Relaxed structures from a DFT study of a free-standing (-111) film of 3 cation layers cut from monoclinic (P21/c) HfO2; bare

They can include metastable forms, forms that only their symmetry keeps from distorting, and reference structures, such as a clean host or a free molecule. Many lattices were held, and may come from another functional. Learned potentials proposed many of the starting structures, and made any amorphous part.

A film (12 Hf and 24 O atoms), relaxed in r2SCAN+rVV10:
36
Lattice="6.6928 0 0 3.2212 6.5086 0 0 0 22.8" pbc="T T F"
O 8.464 4.305 7.012
O 5.505 3.463 7.461
O 0.279 0.128 7.565
Hf 3.518 4.411 7.915
O 3.365 2.307 7.959
Hf 5.351 1.522 8.172
O 7.198 6.448 8.154
Hf 7.114 4.396 8.443
Hf 2.059 0.813 8.459
O 7.297 2.255 8.953
O 5.121 5.346 9.166
O 2.325 4.527 9.506
O 5.118 1.779 10.144
O 2.33 1.097 10.511
O 6.848 4.158 10.747
Hf 7.054 2.007 11.043
O 3.393 6.485 11.205
Hf 5.335 5.533 11.288
Hf 8.776 4.944 11.512
O 4.026 3.991 11.595
Hf 3.837 1.961 11.757
O 7.264 6.318 12.053
O 1.868 2.87 12.289
O 5.773 2.189 12.656
O 5.095 5.949 13.294
O 8.992 5.13 13.634
O 3.594 1.713 13.847
Hf 2.14 3.155 14.341
Hf 6.999 6.08 14.357
Hf 5.541 2.446 14.628
O 6.915 4.029 14.647
O 0.834 1.661 14.841
Hf 3.902 6.065 14.885
O 3.92 3.84 15.235
O 5.387 0.505 15.339
O 5.648 6.172 15.788
